Relaxed point defects in La2TeS2 (Pnma)

Each is one defect in a periodic cell, named by the atoms that it adds and removes. Nearby atoms may have rearranged, and its site needn't be the most stable one. Unless it was free, the lattice is the bulk crystal's, which may come from another functional.

Te in place of one La atom (La31S32Te17, charge -3), relaxed in r2SCAN:
80
Lattice="8.0837 -8.3646 0 8.0837 8.3646 0 0 0 16.5879" pbc="T T T"
La 6.218 -5.199 0.689
La 14.276 -1.071 0.699
La 6.178 -1.029 0.709
La 6.165 3.129 0.701
S 9.043 -5.088 1.04
S 9.038 7.179 0.992
S 9.051 -1.009 1.117
S 9.05 3.145 1.082
Te 4.041 -3.131 1.692
Te 12.159 1.069 1.666
Te 4.081 1.058 1.836
Te 12.101 -3.17 1.863
La 9.178 1.135 3.388
La 9.264 5.376 3.382
S 6.728 -5.12 3.519
S 14.929 -1.087 3.5
La 9.14 -3.274 3.562
S 6.878 -1.128 3.589
S 6.857 3.056 3.571
Te 1.874 1.804 4.438
S 10.955 -0.553 4.617
S 10.882 3.172 4.637
La 13.271 1.068 4.695
La 5.11 -3.235 4.847
S 2.975 -1.407 4.817
La 5.434 5.265 4.797
La 5.176 0.842 4.868
S 10.996 -3.415 5.683
Te 8.159 -7.474 6.319
Te 8.095 0.953 6.498
Te 8.176 5.156 6.518
Te 7.894 -3.231 6.564
S 13.254 -1.008 7.125
S 5.053 2.934 7.11
S 13.097 3.028 7.14
S 5.064 -1.078 7.224
La 10.302 -1.217 7.361
La 10.216 -5.287 7.547
La 10.241 3.017 7.532
La 2.226 -1.121 7.589
La 5.898 5.155 8.913
La 5.887 -3.196 9.015
La 5.92 0.985 9.015
La 13.939 1.009 9.013
S 11.102 0.951 9.444
S 11.13 -3.207 9.456
S 3.031 0.967 9.503
S 11.097 5.14 9.451
Te 8.028 7.287 10.045
Te 8.036 -5.304 10.08
Te 8.061 -1.118 10.07
Te 8.04 3.102 10.075
La 10.978 -5.276 11.722
La 2.892 -1.069 11.746
La 10.976 -1.107 11.671
La 10.97 3.078 11.702
S 5.259 5.201 11.847
S 5.226 -3.159 11.893
S 5.246 1.033 11.9
S 13.333 1.023 11.871
S 9.272 5.201 12.926
S 9.288 -3.182 12.958
S 1.198 1.006 13.015
S 9.28 1.002 12.956
La 6.957 -5.246 13.148
La 6.933 -1.061 13.12
La 15.032 -1.067 13.133
La 6.918 3.119 13.135
Te 12.087 -1.059 14.731
Te 12.084 3.118 14.721
Te 3.973 -1.021 14.776
Te 3.959 3.123 14.776
S 7.044 -3.083 15.345
S 7.032 5.181 15.343
S 15.15 1.036 15.403
S 7.058 1.052 15.377
La 9.929 5.206 15.807
La 9.92 -3.11 15.873
La 9.938 1.036 15.851
La 1.825 1.051 16.028

Te in place of one La atom (La31S32Te17, charge -2, atomic moments summing to 0.6 μB), relaxed in r2SCAN:
80
Lattice="8.0837 -8.3646 0 8.0837 8.3646 0 0 0 16.5879" pbc="T T T"
La 6.204 -5.208 0.688
La 14.27 -1.064 0.697
La 6.163 -1.021 0.699
La 6.163 3.135 0.713
S 9.029 -5.074 1.034
S 9.032 7.185 0.997
S 9.038 -1.014 1.124
S 9.047 3.145 1.099
Te 4.041 -3.124 1.704
Te 12.142 1.069 1.676
Te 12.102 -3.172 1.83
Te 4.027 1.057 1.885
La 9.199 1.139 3.394
La 9.266 5.389 3.372
S 6.734 -5.112 3.526
La 9.083 -3.173 3.455
S 14.934 -1.072 3.51
S 6.871 -1.109 3.583
S 6.868 3.063 3.587
Te 1.978 1.788 4.393
S 10.947 -0.66 4.596
S 10.891 3.165 4.649
La 13.264 1.062 4.686
S 2.982 -1.333 4.794
La 5.415 5.277 4.784
La 5.104 -3.232 4.853
La 5.244 0.858 4.905
S 10.929 -3.615 5.514
Te 8.21 -7.408 6.279
Te 8.135 0.951 6.504
Te 8.182 5.186 6.505
Te 7.906 -3.234 6.552
S 13.244 -1.024 7.097
S 5.057 2.963 7.141
S 13.114 3.01 7.136
S 5.073 -1.075 7.223
La 10.303 -1.252 7.339
La 10.253 3.023 7.545
La 2.242 -1.122 7.605
La 10.243 -5.261 7.657
La 5.921 5.157 8.925
La 5.899 -3.2 9.014
La 5.932 0.984 9.032
La 13.923 0.994 9.021
S 11.091 0.925 9.425
S 11.109 5.139 9.449
S 11.138 -3.186 9.453
S 3.036 0.969 9.509
Te 8.036 7.294 10.041
Te 8.03 -5.315 10.088
Te 8.068 -1.124 10.071
Te 8.054 3.101 10.077
La 10.972 -1.1 11.68
La 10.972 3.077 11.708
La 10.982 -5.281 11.761
La 2.895 -1.081 11.759
S 5.257 5.196 11.848
S 5.227 -3.162 11.895
S 5.241 1.031 11.907
S 13.32 1.023 11.869
S 9.27 5.198 12.931
S 9.278 -3.191 12.955
S 1.193 1.003 13.017
S 9.269 1.007 12.966
La 6.928 -1.064 13.126
La 15.024 -1.071 13.13
La 6.92 3.121 13.141
La 6.947 -5.247 13.153
Te 12.085 -1.057 14.735
Te 12.079 3.113 14.727
Te 3.965 -1.01 14.795
Te 3.963 3.116 14.798
S 7.033 -3.077 15.356
S 15.132 1.037 15.399
S 7.047 1.056 15.396
S 7.024 5.18 15.351
La 9.921 5.203 15.814
La 9.917 -3.107 15.856
La 9.931 1.038 15.856
La 1.798 1.057 16.02

La in place of one S atom (La33S31Te16, charge +3), loosely relaxed in r2SCAN:
80
Lattice="8.0837 -8.3646 0 8.0837 8.3646 0 0 0 16.5879" pbc="T T T"
La 6.227 3.1 0.75
La 6.113 -5.119 0.837
La 14.202 -1.148 0.836
La 6.227 -1.008 0.751
S 8.99 -5.259 1.145
S 9.095 -1.041 1.178
S 9.096 3.136 1.181
S 8.995 7.351 1.154
Te 12.121 -3.207 1.82
Te 4.034 -3.065 1.817
Te 12.187 1.043 1.778
Te 4.113 1.045 1.922
La 9.164 -3.124 3.477
La 1.066 1.043 3.506
La 9.174 1.041 3.48
La 9.162 5.21 3.476
S 6.813 -5.207 3.634
S 6.861 -1.055 3.62
S 14.894 -1.066 3.635
S 6.86 3.144 3.621
S 10.85 -5.226 4.711
S 2.765 -1.047 4.714
S 10.872 -1.041 4.688
S 10.874 3.135 4.686
La 5.112 -3.122 4.862
La 5.157 1.048 4.92
La 13.183 1.049 4.866
La 5.116 5.217 4.863
Te 8.065 -7.318 6.542
Te 8.071 -3.135 6.503
Te 8.078 1.043 6.516
Te 8.071 5.222 6.504
S 4.975 -0.98 7.133
S 13.077 -1.05 7.115
S 4.975 3.072 7.133
S 13.078 3.139 7.117
La 10.206 -5.225 7.562
La 2.121 -1.053 7.563
La 10.2 -1.043 7.572
La 10.2 3.128 7.572
La 5.828 -3.05 8.888
La 13.918 1.043 8.929
La 5.828 5.144 8.89
La 5.925 1.044 9.052
S 11.096 -3.123 9.458
S 11.112 1.045 9.49
S 11.096 5.209 9.457
S 2.916 1.044 9.611
Te 7.982 -4.951 10.045
Te 7.983 7.045 10.045
Te 8.046 -1.034 10.092
Te 8.044 3.126 10.089
La 8.831 -7.322 11.463
La 10.994 -1 11.703
La 10.989 3.086 11.705
La 11.258 -4.974 11.752
S 5.281 -3.062 11.823
La 3.179 -1.302 11.752
S 13.594 1.045 11.84
S 5.277 5.15 11.824
S 5.29 1.046 11.916
S 9.324 -3.1 13.009
S 9.344 1.044 13.004
S 9.327 5.192 13.007
La 7.044 -0.945 13.152
La 7.048 3.038 13.152
La 6.778 -4.902 13.264
La 6.778 6.993 13.261
S 8.113 -7.324 14.253
Te 4.01 -1.042 14.777
Te 12.146 -0.999 14.818
Te 4.016 3.137 14.778
Te 12.139 3.095 14.82
S 7.111 1.045 15.439
S 7.069 -3.078 15.479
S 7.068 5.171 15.477
La 9.951 -3.142 15.908
La 9.963 1.046 15.936
La 9.95 5.233 15.906
La 2.13 1.047 16.135

La in place of one S atom (La33S31Te16, charge +5), relaxed in r2SCAN:
80
Lattice="8.0837 -8.3646 0 8.0837 8.3646 0 0 0 16.5879" pbc="T T T"
La 6.242 -5.247 0.744
La 6.254 -1.045 0.735
La 14.326 -1.037 0.743
La 6.256 3.125 0.736
S 9.123 -5.241 1.17
S 1.039 -1.04 1.17
S 9.133 -1.047 1.16
S 9.135 3.13 1.16
Te 4.118 -3.15 1.779
Te 12.203 -3.14 1.779
Te 4.077 1.038 1.765
Te 12.186 1.041 1.805
La 9.234 -3.103 3.405
La 1.138 1.041 3.42
La 9.271 1.04 3.378
La 9.231 5.183 3.404
S 6.893 -1.038 3.583
S 6.892 3.129 3.586
S 6.931 -5.293 3.659
S 15.013 -0.983 3.659
S 10.919 -5.189 4.591
S 2.834 -1.098 4.592
S 10.959 -1.062 4.706
La 5.181 1.044 4.748
S 10.959 3.145 4.707
La 5.2 -3.169 4.771
La 13.24 1.046 4.827
La 5.202 5.261 4.771
Te 8.19 1.045 6.374
Te 8.055 -3.003 6.462
Te 8.056 5.091 6.464
Te 8.38 -7.322 6.823
S 4.996 -1.002 7.087
S 4.994 3.089 7.086
S 5.093 -5.255 7.167
S 13.176 -1.023 7.166
La 10.262 -4.908 7.307
La 2.179 -1.368 7.308
La 10.269 -0.997 7.576
La 10.27 3.085 7.578
La 6.182 1.046 8.742
La 5.828 -3.027 8.948
La 5.829 5.113 8.948
La 13.909 1.043 8.987
S 11.109 -3.076 9.475
S 11.109 1.043 9.483
S 11.109 5.166 9.476
Te 8.041 -4.858 10.102
La 1.482 1.042 10.109
Te 8.039 6.944 10.102
Te 8.024 -1.01 10.173
Te 8.026 3.099 10.172
S 4.179 1.041 10.774
La 11.045 -0.935 11.757
La 11.047 3.019 11.756
S 5.343 -3.176 11.908
S 13.406 1.044 11.87
S 5.339 5.265 11.908
La 11.138 -4.788 11.965
La 3.055 -1.494 11.968
S 1.192 1.042 12.881
S 9.321 1.043 13.005
S 9.316 -3.01 13.067
S 9.315 5.092 13.065
La 6.96 -5.255 13.246
La 15.045 -1.023 13.244
La 7.106 -1.143 13.277
La 7.104 3.229 13.276
Te 4.117 -0.988 14.792
Te 12.16 -1.048 14.796
Te 4.117 3.068 14.79
Te 12.155 3.132 14.795
S 7.14 -7.324 15.424
S 7.122 1.041 15.389
S 7.142 -3.158 15.45
S 7.14 5.239 15.45
La 10.035 -3.139 15.948
La 1.903 1.042 15.927
La 10.026 1.042 15.897
La 10.034 5.223 15.947

La in place of one S atom (La33S31Te16, charge +4, atomic moments summing to 0.4 μB), loosely relaxed in r2SCAN:
80
Lattice="8.0837 -8.3646 0 8.0837 8.3646 0 0 0 16.5879" pbc="T T T"
La 6.111 -5.125 0.839
La 14.199 -1.148 0.838
La 6.222 -1.011 0.752
La 6.225 3.1 0.752
S 8.991 -5.262 1.149
S 9.093 -1.048 1.179
S 9.095 3.14 1.181
S 8.994 7.354 1.154
Te 12.118 -3.211 1.819
Te 4.033 -3.063 1.816
Te 12.183 1.041 1.779
Te 4.108 1.043 1.924
La 9.169 -3.124 3.476
La 1.069 1.045 3.508
La 9.175 1.042 3.478
La 9.168 5.21 3.474
S 6.811 -5.204 3.634
S 6.861 -1.056 3.621
S 14.894 -1.067 3.635
S 6.861 3.148 3.622
S 10.856 -5.227 4.713
S 2.77 -1.048 4.714
S 10.878 -1.04 4.69
S 10.878 3.13 4.69
La 5.118 -3.122 4.851
La 5.166 1.047 4.911
La 13.193 1.048 4.855
La 5.12 5.216 4.851
Te 8.067 -7.318 6.547
Te 8.069 -3.133 6.503
Te 8.078 1.044 6.519
Te 8.069 5.22 6.502
S 13.077 -1.05 7.126
S 4.97 -0.972 7.142
S 4.972 3.063 7.142
S 13.077 3.139 7.127
La 10.198 -5.219 7.556
La 2.114 -1.057 7.556
La 10.194 -1.043 7.569
La 10.193 3.132 7.57
La 5.83 -3.046 8.873
La 13.915 1.044 8.912
La 5.83 5.139 8.875
La 5.933 1.043 9.051
S 11.097 -3.12 9.462
S 11.109 1.045 9.489
S 11.097 5.208 9.461
S 2.909 1.045 9.618
Te 7.998 -4.926 10.048
Te 7.998 7.025 10.046
Te 8.047 -1.041 10.097
Te 8.045 3.132 10.098
La 8.803 -7.32 11.462
La 10.977 -0.99 11.698
La 10.977 3.078 11.701
La 11.258 -4.966 11.759
S 5.291 -3.059 11.816
La 3.176 -1.312 11.757
S 13.605 1.048 11.826
S 5.287 5.151 11.817
S 5.3 1.047 11.91
S 9.33 -3.099 13.009
S 9.339 1.044 13.009
S 9.331 5.187 13.009
La 7.038 -0.947 13.166
La 7.04 3.038 13.168
La 6.769 -4.91 13.274
La 6.77 7.004 13.268
S 8.124 -7.32 14.245
Te 4.016 -1.041 14.773
Te 12.139 -0.994 14.808
Te 4.019 3.133 14.777
Te 12.134 3.092 14.811
S 7.109 1.044 15.436
S 7.068 -3.08 15.475
S 7.067 5.172 15.473
La 9.955 -3.149 15.914
La 9.963 1.046 15.95
La 9.953 5.241 15.912
La 2.132 1.046 16.139

La in place of one Te atom (La33S32Te15, charge +3), loosely relaxed in r2SCAN:
80
Lattice="8.0837 -8.3646 0 8.0837 8.3646 0 0 0 16.5879" pbc="T T T"
La 6.19 -5.254 0.692
La 6.234 -1.078 0.685
La 14.273 -1.019 0.688
La 6.234 3.167 0.686
S 9.074 -5.198 1.121
S 9.071 7.293 1.126
S 9.082 -1.059 1.172
S 9.082 3.15 1.174
Te 4.139 1.041 1.73
Te 12.065 1.047 1.682
Te 4.111 -3.156 1.86
Te 12.193 -3.116 1.851
La 1.282 1.052 3.1
La 9.231 -3.183 3.442
La 9.108 1.041 3.388
La 9.229 5.272 3.443
S 6.867 -1.097 3.62
S 6.868 3.188 3.621
S 6.936 -5.529 3.818
S 15.01 -0.755 3.805
S 10.817 -5.375 4.738
S 10.815 -1.159 4.729
S 2.705 -0.869 4.749
La 12.712 1.046 4.71
S 10.817 3.253 4.732
La 5.155 1.045 4.823
La 5.245 -3.204 4.86
La 5.226 5.275 4.856
La 7.49 -7.387 6.189
Te 8.151 -3.351 6.509
Te 8.151 1.05 6.484
Te 8.143 5.464 6.506
S 5.162 -1.102 7.089
S 13.245 -0.799 7.116
S 13.256 2.875 7.114
S 5.157 3.188 7.093
La 10.454 -5.228 7.644
La 10.224 -1.072 7.612
La 10.228 3.166 7.614
La 2.381 -1.05 7.651
La 5.981 -3.187 9.002
La 6.011 1.044 9.001
La 5.975 5.274 9.006
La 13.774 1.049 9.348
S 3.1 -3.167 9.448
S 11.18 -3.109 9.442
S 3.144 1.045 9.462
S 10.978 1.046 9.531
Te 8.08 -5.347 9.976
Te 8.076 7.442 9.965
Te 8.069 -1.095 10.087
Te 8.071 3.186 10.087
La 11.045 -5.239 11.748
La 2.96 -1.042 11.749
La 10.962 -1.064 11.8
La 10.968 3.148 11.803
S 5.29 -3.173 11.879
S 5.297 1.043 11.891
S 5.289 5.264 11.881
S 13.269 1.046 12.059
S 9.297 -3.18 12.963
S 1.239 1.043 12.95
S 9.273 1.046 12.979
S 9.294 5.271 12.965
La 6.954 -1.044 13.148
La 6.953 3.138 13.144
La 6.982 -5.209 13.156
La 15.069 -1.062 13.154
Te 4.031 -1.072 14.782
Te 12.108 -1.049 14.81
Te 12.106 3.142 14.813
Te 4.03 3.158 14.783
S 7.103 -7.32 15.415
S 7.091 -3.168 15.413
S 7.067 1.045 15.421
S 7.092 5.256 15.414
La 1.913 1.044 15.782
La 9.927 1.046 15.848
La 9.972 -3.117 15.866
La 9.971 5.209 15.869

La in place of one Te atom (La33S32Te15, charge +5), loosely relaxed in r2SCAN:
80
Lattice="8.0837 -8.3646 0 8.0837 8.3646 0 0 0 16.5879" pbc="T T T"
La 6.197 -5.31 0.615
La 6.157 -1.082 0.646
La 14.254 -1.124 0.659
La 6.209 3.106 0.687
S 9.04 -1.073 1.139
S 9.073 3.086 1.139
S 9.072 7.2 1.074
S 9.054 -5.263 1.214
Te 12.078 0.988 1.676
Te 4.116 -3.251 1.766
Te 12.121 -3.239 1.949
Te 4.062 1.054 1.859
La 1.174 0.795 3.131
La 9.14 -3.005 3.274
La 9.096 1.061 3.365
La 9.247 5.11 3.354
S 6.86 -1.109 3.588
S 14.998 -0.877 3.618
S 6.869 3.135 3.607
S 6.926 -5.486 3.81
S 2.899 -1.304 4.6
La 12.843 0.948 4.62
S 10.846 -1.12 4.689
S 10.857 3.079 4.692
La 5.089 -3.119 4.787
La 5.414 5.39 4.837
La 5.198 0.966 4.878
S 2.112 1.605 5.753
La 7.572 -6.086 6.441
Te 8.303 -3.14 6.455
Te 8.124 1.046 6.475
Te 8.197 5.434 6.465
S 5.149 3.299 6.964
S 5.141 -1.049 7.085
S 13.295 -0.724 7.059
S 13.113 3.098 7.156
La 2.33 -0.913 7.493
La 10.34 -0.901 7.614
La 10.167 3.223 7.599
La 10.666 -5.016 7.936
La 5.908 -3.075 9.033
La 6.046 1.079 9.014
La 6.072 5.355 8.995
La 13.782 1.04 9.311
S 3.055 -3.035 9.39
S 11.289 -2.869 9.513
S 3.163 1.117 9.475
S 11.004 1.147 9.528
Te 8.063 -5.304 9.848
Te 8.12 7.514 9.963
Te 8.088 -1.071 10.069
Te 8.074 3.215 10.079
La 2.942 -1.01 11.721
La 10.973 -1.005 11.827
La 10.976 3.2 11.772
La 11.097 -5.21 11.853
S 5.285 -3.181 11.866
S 5.31 1.04 11.888
S 5.336 5.23 11.888
S 13.294 1.018 12.025
S 1.235 1.1 12.946
S 9.301 5.281 12.947
S 9.299 -3.201 12.953
S 9.273 1.07 12.971
La 6.984 -5.23 13.148
La 6.951 -1.054 13.134
La 15.074 -1.092 13.14
La 6.973 3.122 13.156
Te 4.009 -1.077 14.763
Te 12.092 -1.11 14.818
Te 4.029 3.119 14.831
Te 12.12 3.1 14.775
S 7.089 -3.191 15.408
S 7.061 1.012 15.42
S 15.183 0.975 15.409
S 7.087 5.179 15.409
La 1.895 1.01 15.808
La 9.934 1.016 15.818
La 9.981 5.163 15.819
La 9.96 -3.182 15.856

La in place of one Te atom (La33S32Te15, charge +4, atomic moments summing to 0.5 μB), loosely relaxed in r2SCAN:
80
Lattice="8.0837 -8.3646 0 8.0837 8.3646 0 0 0 16.5879" pbc="T T T"
La 6.182 3.176 0.648
La 6.169 -5.172 0.675
La 6.221 -1.025 0.694
La 14.286 -0.969 0.657
S 9.07 -5.121 1.066
S 9.084 -1.004 1.139
S 9.056 3.168 1.142
S 0.991 -1.021 1.197
Te 12.088 1.097 1.695
Te 12.203 -3.047 1.758
Te 4.077 1.049 1.827
Te 4.043 -3.054 1.953
La 9.275 -7.1 3.127
La 9.119 5.109 3.318
La 9.241 -3.055 3.365
La 9.136 1.029 3.381
S 6.869 -1.053 3.606
S 6.863 3.171 3.583
S 6.946 -5.428 3.657
S 15.034 -0.844 3.792
S 11.01 -4.947 4.592
S 10.837 -1.04 4.688
La 12.877 1.044 4.699
S 10.878 3.218 4.709
La 5.142 5.247 4.791
La 5.4 -3.334 4.865
La 5.182 1.105 4.87
S 2.206 0.476 5.659
Te 8.243 5.314 6.444
Te 8.204 -3.348 6.477
La 15.678 0.048 6.462
Te 8.132 1.019 6.469
S 5.115 -1.238 6.976
S 13.113 -0.981 7.141
S 13.275 2.821 7.109
S 5.167 3.135 7.092
La 10.454 -5.348 7.471
La 10.181 -1.138 7.598
La 10.284 3.046 7.602
La 2.47 -1.233 7.893
La 6.052 -3.265 8.988
La 6.034 0.997 8.995
La 5.934 5.202 9.004
La 13.764 1.031 9.32
S 11.159 -3.239 9.385
S 3.154 0.992 9.457
S 10.984 0.967 9.521
S 11.269 4.99 9.511
Te 8.119 -5.431 9.938
Te 8.045 7.398 9.907
Te 8.062 -1.132 10.078
Te 8.064 3.154 10.075
La 11.026 -5.271 11.707
La 2.983 -1.059 11.83
La 10.968 -1.116 11.76
La 10.961 3.096 11.819
S 5.322 -3.141 11.891
S 5.299 1.044 11.882
S 5.281 5.266 11.859
S 13.281 1.072 12.037
S 9.294 -3.205 12.94
S 1.225 1.002 12.942
S 9.292 5.278 12.95
S 9.276 1.01 12.976
La 6.979 -5.187 13.14
La 6.966 -1.034 13.148
La 15.059 -1.045 13.144
La 6.945 3.141 13.131
Te 4.033 -1.036 14.818
Te 12.116 -1.01 14.773
Te 4.014 3.161 14.758
Te 12.094 3.192 14.823
S 7.1 -7.263 15.41
S 7.083 -3.1 15.408
S 7.064 1.07 15.417
S 7.094 5.284 15.407
La 9.979 -3.083 15.822
La 1.895 1.075 15.8
La 9.941 1.074 15.835
La 9.96 5.261 15.863
